Relaxed surfaces of Ag5Sn2 (C2/c)

Miller indices refer to the conventional cell with roughly a = 13.7 Å, b = 5.2 Å, c = 7.9 Å, beta = 94.0°. A slab's termination, or an adsorbate's site, needn't be the most stable one. Unless it was free, the lattice is the bulk crystal's, which may come from another functional.

A (201) slab (20 Ag and 8 Sn atoms), relaxed in RPBE:
28
Lattice="5.3191 0 0 -2.6595 10.903 0 0 0 22.1253" pbc="T T F"
Sn -0.831 10.802 7.144
Sn 1.881 3.205 7.224
Ag 4.521 1.639 7.331
Ag 1.845 6.257 7.316
Ag 1.843 9.339 7.311
Ag -0.817 4.73 7.399
Ag -0.877 7.747 7.385
Sn 0.969 7.719 9.747
Ag 0.916 1.695 9.781
Ag 3.553 3.178 9.816
Ag 0.957 4.634 9.818
Ag 3.582 6.226 9.803
Ag -1.772 9.496 9.829
Sn 3.527 0.161 9.868
Ag 1.702 0.169 12.308
Ag 4.426 1.625 12.31
Ag 1.744 3.109 12.344
Sn -0.867 4.642 12.257
Ag 1.772 6.21 12.296
Ag 1.737 9.481 12.322
Sn -0.969 7.987 12.378
Ag 3.477 0.073 14.727
Ag 0.877 7.959 14.741
Ag 3.457 3.164 14.794
Ag 3.477 6.367 14.814
Ag -1.845 9.449 14.81
Sn 0.779 1.599 14.902
Sn 0.831 4.904 14.981

A (201) slab with O added as an adsorbate (40 Ag, 1 O and 16 Sn atoms), relaxed in RPBE with the first 28 atoms held:
57
Lattice="10.6381 0 0 -2.6595 10.903 0 0 0 22.1253" pbc="T T F"
Sn -0.831 10.802 5.894
Sn 4.488 10.802 5.894
Sn 1.881 3.205 5.974
Sn 7.2 3.205 5.974
Ag 4.521 1.639 6.081
Ag 9.84 1.639 6.081
Ag -0.817 4.73 6.149
Ag 4.502 4.73 6.149
Ag 1.845 6.257 6.066
Ag 7.164 6.257 6.066
Ag -0.877 7.747 6.135
Ag 4.442 7.747 6.135
Ag 1.843 9.339 6.061
Ag 7.162 9.339 6.061
Ag 0.916 1.695 8.531
Ag 6.235 1.695 8.531
Sn 0.969 7.719 8.497
Sn 6.288 7.719 8.497
Sn 3.527 0.161 8.618
Sn 8.846 0.161 8.618
Ag 3.553 3.178 8.566
Ag 8.872 3.178 8.566
Ag 0.957 4.634 8.568
Ag 6.276 4.634 8.568
Ag 3.582 6.226 8.553
Ag 8.901 6.226 8.553
Ag -1.772 9.496 8.579
Ag 3.547 9.496 8.579
Ag 1.704 0.147 11.044
Sn -0.836 4.618 11.037
Sn 4.411 4.651 11.026
Ag 1.743 9.463 11.045
Ag 7.041 0.172 11.067
Ag 4.436 1.609 11.061
Ag 9.745 1.671 11.083
Ag 1.798 3.062 11.06
Ag 7.026 3.123 11.051
Ag 1.748 6.179 11.086
Ag 7.081 6.193 11.055
Sn 4.335 7.976 11.097
Ag 7.063 9.516 11.078
Sn -0.989 7.966 11.215
Ag 3.442 0.092 13.445
Ag 8.783 0.087 13.517
Ag 8.62 3.22 13.505
Ag 6.159 8 13.474
Ag 0.895 8.071 13.529
Ag 3.488 9.496 13.539
Sn 0.726 1.468 13.631
Ag 3.731 3.1 13.62
Ag 8.653 6.33 13.633
Ag 3.407 6.471 13.575
Sn 6.137 1.552 13.671
Ag -1.855 9.371 13.651
Sn 6.051 4.972 13.769
Sn 0.677 5.117 13.869
O 1.519 3.283 14.402

A (201) slab with OH added as an adsorbate (40 Ag, 1 H, 1 O and 16 Sn atoms), relaxed in RPBE with the first 28 atoms held:
58
Lattice="10.6381 0 0 -2.6595 10.903 0 0 0 22.1253" pbc="T T F"
Sn -0.831 10.802 5.894
Sn 4.488 10.802 5.894
Sn 1.881 3.205 5.974
Sn 7.2 3.205 5.974
Ag 4.521 1.639 6.081
Ag 9.84 1.639 6.081
Ag -0.817 4.73 6.149
Ag 4.502 4.73 6.149
Ag 1.845 6.257 6.066
Ag 7.164 6.257 6.066
Ag -0.877 7.747 6.135
Ag 4.442 7.747 6.135
Ag 1.843 9.339 6.061
Ag 7.162 9.339 6.061
Ag 0.916 1.695 8.531
Ag 6.235 1.695 8.531
Sn 0.969 7.719 8.497
Sn 6.288 7.719 8.497
Sn 3.527 0.161 8.618
Sn 8.846 0.161 8.618
Ag 3.553 3.178 8.566
Ag 8.872 3.178 8.566
Ag 0.957 4.634 8.568
Ag 6.276 4.634 8.568
Ag 3.582 6.226 8.553
Ag 8.901 6.226 8.553
Ag -1.772 9.496 8.579
Ag 3.547 9.496 8.579
Ag 1.707 0.175 11.04
Ag 4.442 1.634 11.031
Ag 9.756 1.64 11.03
Sn -0.855 4.657 10.98
Sn 4.464 4.65 11.031
Ag 7.11 6.188 11.038
Ag 7.08 9.493 11.028
Ag 7.026 0.168 11.074
Ag 1.752 3.12 11.087
Ag 7.064 3.119 11.117
Ag 1.804 6.24 11.113
Sn 4.343 8.002 11.148
Ag 1.76 9.465 11.123
Sn -0.925 7.988 11.17
Ag 8.867 0.11 13.447
Ag 3.454 0.153 13.416
Ag 6.303 7.966 13.394
Ag 8.827 3.176 13.534
Sn 0.777 1.594 13.645
Ag 3.461 3.102 13.555
Ag 3.641 6.028 13.637
Ag 8.819 6.364 13.592
Ag 0.691 7.993 13.572
Ag -1.846 9.503 13.563
Ag 3.615 9.688 13.594
Sn 6.125 1.672 13.654
Sn 0.806 4.823 13.711
Sn 6.284 4.875 13.773
O 2.718 7.884 14.743
H 2.704 7.923 15.714

A (201) slab with OH added as an adsorbate (40 Ag, 1 H, 1 O and 16 Sn atoms), relaxed in RPBE with the first 28 atoms held:
58
Lattice="10.6381 0 0 -2.6595 10.903 0 0 0 22.1253" pbc="T T F"
Sn -0.831 10.802 5.894
Sn 4.488 10.802 5.894
Sn 1.881 3.205 5.974
Sn 7.2 3.205 5.974
Ag 4.521 1.639 6.081
Ag 9.84 1.639 6.081
Ag -0.817 4.73 6.149
Ag 4.502 4.73 6.149
Ag 1.845 6.257 6.066
Ag 7.164 6.257 6.066
Ag -0.877 7.747 6.135
Ag 4.442 7.747 6.135
Ag 1.843 9.339 6.061
Ag 7.162 9.339 6.061
Ag 0.916 1.695 8.531
Ag 6.235 1.695 8.531
Sn 0.969 7.719 8.497
Sn 6.288 7.719 8.497
Sn 3.527 0.161 8.618
Sn 8.846 0.161 8.618
Ag 3.553 3.178 8.566
Ag 8.872 3.178 8.566
Ag 0.957 4.634 8.568
Ag 6.276 4.634 8.568
Ag 3.582 6.226 8.553
Ag 8.901 6.226 8.553
Ag -1.772 9.496 8.579
Ag 3.547 9.496 8.579
Ag 7.035 0.164 11.038
Ag 4.443 1.619 11.032
Ag 9.756 1.64 11.039
Sn 4.455 4.636 10.989
Sn -0.881 4.667 11.023
Ag 1.705 0.157 11.07
Ag 1.75 3.112 11.101
Ag 7.063 3.109 11.101
Ag 1.753 6.219 11.071
Ag 7.105 6.216 11.088
Sn -0.976 7.997 11.119
Sn 4.364 7.969 11.073
Ag 1.742 9.465 11.084
Ag 7.078 9.478 11.102
Ag 3.536 0.109 13.435
Ag 6.155 7.937 13.447
Ag 8.789 0.088 13.46
Ag 3.477 3.136 13.54
Ag 8.792 3.08 13.547
Ag 1.07 7.977 13.509
Ag 3.552 9.463 13.529
Sn 0.812 1.619 13.649
Sn 6.125 1.567 13.646
Ag 3.494 6.333 13.552
Ag -1.887 9.634 13.606
Sn 0.881 4.815 13.7
Ag 8.608 6.025 13.701
Sn 6.047 4.813 13.775
O -0.965 7.807 14.742
H -0.962 7.841 15.714

A (201) slab (40 Ag and 16 Sn atoms), relaxed in RPBE with the first 28 atoms held:
56
Lattice="10.6381 0 0 -2.6595 10.903 0 0 0 22.1253" pbc="T T F"
Sn -0.831 10.802 5.894
Sn 4.488 10.802 5.894
Sn 1.881 3.205 5.974
Sn 7.2 3.205 5.974
Ag 4.521 1.639 6.081
Ag 9.84 1.639 6.081
Ag -0.817 4.73 6.149
Ag 4.502 4.73 6.149
Ag 1.845 6.257 6.066
Ag 7.164 6.257 6.066
Ag -0.877 7.747 6.135
Ag 4.442 7.747 6.135
Ag 1.843 9.339 6.061
Ag 7.162 9.339 6.061
Ag 0.916 1.695 8.531
Ag 6.235 1.695 8.531
Sn 0.969 7.719 8.497
Sn 6.288 7.719 8.497
Sn 3.527 0.161 8.618
Sn 8.846 0.161 8.618
Ag 3.553 3.178 8.566
Ag 8.872 3.178 8.566
Ag 0.957 4.634 8.568
Ag 6.276 4.634 8.568
Ag 3.582 6.226 8.553
Ag 8.901 6.226 8.553
Ag -1.772 9.496 8.579
Ag 3.547 9.496 8.579
Sn -0.862 4.636 11.009
Sn 4.456 4.636 11.009
Ag 1.773 6.202 11.048
Ag 7.092 6.202 11.049
Ag 1.699 0.16 11.059
Ag 7.019 0.161 11.058
Ag 4.426 1.621 11.054
Ag 9.745 1.621 11.053
Ag 1.746 3.104 11.102
Ag 7.065 3.105 11.103
Sn -0.967 7.973 11.138
Sn 4.351 7.974 11.141
Ag 1.74 9.474 11.068
Ag 7.06 9.473 11.067
Ag 3.479 0.07 13.471
Ag 8.799 0.07 13.47
Ag 3.462 3.162 13.547
Ag 8.785 3.162 13.545
Ag 0.886 7.945 13.485
Ag 6.204 7.944 13.485
Sn 0.778 1.576 13.635
Sn 6.098 1.576 13.635
Ag 3.479 6.346 13.567
Ag 8.798 6.349 13.569
Ag -1.844 9.434 13.559
Ag 3.473 9.435 13.56
Sn 0.832 4.892 13.747
Sn 6.151 4.889 13.747

A (31-2) slab with O added as an adsorbate (40 Ag, 1 O and 16 Sn atoms), relaxed in RPBE with the first 28 atoms held:
57
Lattice="10.482 0 0 -2.2049 10.3512 0 0 0 23.5631" pbc="T T F"
Sn 6.163 7.658 6.03
Sn 4.651 1.739 6.214
Ag 9.357 0.348 6.267
Ag -0.352 3.318 6.292
Ag 5.352 4.75 6.336
Ag 0.486 6.306 6.343
Ag 1.508 9.224 6.34
Sn 2.45 4.114 6.591
Ag 1.71 1.119 6.789
Ag 3.317 6.994 6.775
Sn -1.314 8.545 6.822
Ag 4.386 9.913 6.827
Ag 7.332 2.589 6.926
Ag 8.204 5.491 6.927
Ag 3.948 0.414 8.844
Sn 9.608 1.797 8.756
Ag 4.999 3.234 8.893
Ag 0.072 4.852 8.858
Sn 5.87 6.21 8.949
Ag 0.993 7.73 8.878
Ag 6.648 9.138 8.853
Ag 2.986 5.461 9.417
Sn 3.723 8.585 9.439
Ag 6.795 1.046 9.506
Ag 8.663 7.05 9.545
Sn 2.11 2.618 9.565
Ag 7.842 4.063 9.603
Ag -0.97 9.864 9.581
Ag 5.33 4.74 11.428
Ag 4.548 1.748 11.539
Sn 0.563 6.211 11.477
Ag 1.443 9.288 11.471
Sn 9.382 0.191 11.6
Ag -0.33 3.36 11.564
Ag 6.392 7.719 11.574
Ag 1.638 1.098 12.099
Ag 2.578 3.974 12.177
Ag 8.184 5.535 12.182
Ag -1.275 8.411 12.215
Ag 4.302 9.943 12.185
Sn 7.302 2.577 12.267
Sn 3.593 6.999 12.39
Ag 9.964 1.78 14.13
Ag 4.974 3.378 14.074
Ag 5.907 6.197 14.147
Sn 4.071 0.299 14.233
Ag 1.045 7.71 14.192
Ag 6.684 9.27 14.265
Sn 0.229 4.65 14.442
Ag 2.261 2.491 14.689
Ag -0.904 9.928 14.726
Ag 7.789 3.988 14.793
Ag 3.027 5.437 14.803
Sn 8.589 7.041 14.827
Ag 3.981 8.232 14.966
O 5.74 0.131 15.529
Sn 7.511 1.181 15.693

A (31-2) slab with O added as an adsorbate (40 Ag, 1 O and 16 Sn atoms), relaxed in RPBE with the first 28 atoms held:
57
Lattice="10.482 0 0 -2.2049 10.3512 0 0 0 23.5631" pbc="T T F"
Sn 6.163 7.658 6.03
Sn 4.651 1.739 6.214
Ag 9.357 0.348 6.267
Ag -0.352 3.318 6.292
Ag 5.352 4.75 6.336
Ag 0.486 6.306 6.343
Ag 1.508 9.224 6.34
Sn 2.45 4.114 6.591
Ag 1.71 1.119 6.789
Ag 3.317 6.994 6.775
Sn -1.314 8.545 6.822
Ag 4.386 9.913 6.827
Ag 7.332 2.589 6.926
Ag 8.204 5.491 6.927
Ag 3.948 0.414 8.844
Sn 9.608 1.797 8.756
Ag 4.999 3.234 8.893
Ag 0.072 4.852 8.858
Sn 5.87 6.21 8.949
Ag 0.993 7.73 8.878
Ag 6.648 9.138 8.853
Ag 2.986 5.461 9.417
Sn 3.723 8.585 9.439
Ag 6.795 1.046 9.506
Ag 8.663 7.05 9.545
Sn 2.11 2.618 9.565
Ag 7.842 4.063 9.603
Ag -0.97 9.864 9.581
Ag 5.336 4.705 11.446
Ag 1.45 9.274 11.422
Ag 4.505 1.739 11.539
Ag -0.317 3.358 11.544
Sn 0.6 6.228 11.486
Sn 9.419 0.169 11.614
Ag 6.391 7.706 11.553
Ag 1.675 1.073 12.152
Sn 7.289 2.576 12.206
Ag 2.592 3.97 12.174
Ag 8.191 5.533 12.185
Ag -1.256 8.378 12.217
Sn 3.588 6.991 12.303
Ag 4.277 10.005 12.277
Ag 9.776 1.853 14.124
Ag 4.87 3.454 14.091
Ag 5.844 6.183 14.101
Sn 3.892 0.13 14.241
Ag 6.469 9.247 14.226
Sn 0.186 4.726 14.432
Ag 0.906 7.649 14.425
Ag 2.076 2.493 14.645
Ag -1.14 9.962 14.723
Ag 7.785 3.995 14.778
Ag 2.962 5.515 14.773
Sn 8.469 7.085 14.835
Ag 3.796 8.397 14.828
O 5.091 1.437 15.369
Sn 7.142 1.117 15.508

A (31-2) slab with OH added as an adsorbate (40 Ag, 1 H, 1 O and 16 Sn atoms), relaxed in RPBE with the first 28 atoms held:
58
Lattice="10.482 0 0 -2.2049 10.3512 0 0 0 23.5631" pbc="T T F"
Sn 6.163 7.658 6.03
Sn 4.651 1.739 6.214
Ag 9.357 0.348 6.267
Ag -0.352 3.318 6.292
Ag 5.352 4.75 6.336
Ag 0.486 6.306 6.343
Ag 1.508 9.224 6.34
Sn 2.45 4.114 6.591
Ag 1.71 1.119 6.789
Ag 3.317 6.994 6.775
Sn -1.314 8.545 6.822
Ag 4.386 9.913 6.827
Ag 7.332 2.589 6.926
Ag 8.204 5.491 6.927
Ag 3.948 0.414 8.844
Sn 9.608 1.797 8.756
Ag 4.999 3.234 8.893
Ag 0.072 4.852 8.858
Sn 5.87 6.21 8.949
Ag 0.993 7.73 8.878
Ag 6.648 9.138 8.853
Ag 2.986 5.461 9.417
Sn 3.723 8.585 9.439
Ag 6.795 1.046 9.506
Ag 8.663 7.05 9.545
Sn 2.11 2.618 9.565
Ag 7.842 4.063 9.603
Ag -0.97 9.864 9.581
Ag 4.516 1.728 11.492
Ag 5.263 4.765 11.461
Sn 0.587 6.139 11.494
Ag 6.359 7.706 11.535
Ag 1.465 9.252 11.456
Sn 9.422 0.203 11.614
Ag -0.304 3.288 11.696
Sn 7.277 2.622 12.053
Ag 1.69 1.032 12.183
Ag 2.599 3.918 12.221
Ag 8.182 5.528 12.16
Ag -1.268 8.354 12.196
Ag 4.331 9.977 12.279
Sn 3.574 7.07 12.507
Ag 5.033 3.227 14.111
Ag 5.919 6.105 14.147
Sn 4.099 0.174 14.17
Ag 1.043 7.606 14.249
Ag 6.655 9.131 14.158
Ag 9.883 1.683 14.362
Sn 0.276 4.577 14.49
Ag 2.27 2.389 14.709
Ag 7.87 3.908 14.713
Ag -0.938 9.839 14.706
Ag 3.098 5.335 14.822
Sn 8.608 6.979 14.836
Sn 7.043 0.951 15.143
Ag 3.918 8.207 15.126
O 4.346 9.988 16.801
H 5.134 9.79 17.339

A (31-2) slab (40 Ag and 16 Sn atoms), relaxed in RPBE with the first 28 atoms held:
56
Lattice="10.482 0 0 -2.2049 10.3512 0 0 0 23.5631" pbc="T T F"
Sn 6.163 7.658 6.03
Sn 4.651 1.739 6.214
Ag 9.357 0.348 6.267
Ag -0.352 3.318 6.292
Ag 5.352 4.75 6.336
Ag 0.486 6.306 6.343
Ag 1.508 9.224 6.34
Sn 2.45 4.114 6.591
Ag 1.71 1.119 6.789
Ag 3.317 6.994 6.775
Sn -1.314 8.545 6.822
Ag 4.386 9.913 6.827
Ag 7.332 2.589 6.926
Ag 8.204 5.491 6.927
Ag 3.948 0.414 8.844
Sn 9.608 1.797 8.756
Ag 4.999 3.234 8.893
Ag 0.072 4.852 8.858
Sn 5.87 6.21 8.949
Ag 0.993 7.73 8.878
Ag 6.648 9.138 8.853
Ag 2.986 5.461 9.417
Sn 3.723 8.585 9.439
Ag 6.795 1.046 9.506
Ag 8.663 7.05 9.545
Sn 2.11 2.618 9.565
Ag 7.842 4.063 9.603
Ag -0.97 9.864 9.581
Ag 4.515 1.731 11.491
Ag 5.327 4.717 11.458
Sn 0.569 6.166 11.492
Ag 1.46 9.263 11.473
Sn 9.445 0.191 11.623
Ag -0.287 3.314 11.638
Ag 6.377 7.727 11.552
Sn 7.309 2.578 12.119
Ag 1.699 1.055 12.183
Ag 2.62 3.932 12.206
Ag 8.179 5.543 12.167
Ag -1.257 8.372 12.216
Ag 4.32 9.996 12.239
Sn 3.572 6.975 12.331
Ag 5.003 3.278 14.116
Ag 5.886 6.181 14.136
Sn 4.054 0.237 14.219
Ag 1.024 7.661 14.244
Ag 6.62 9.202 14.229
Ag 9.895 1.775 14.277
Sn 0.283 4.656 14.464
Ag 2.244 2.457 14.715
Ag 7.864 4.015 14.719
Ag -0.981 9.896 14.719
Ag 3.087 5.449 14.79
Ag 3.869 8.41 14.817
Sn 8.573 7.032 14.852
Sn 7.057 1.112 15.044
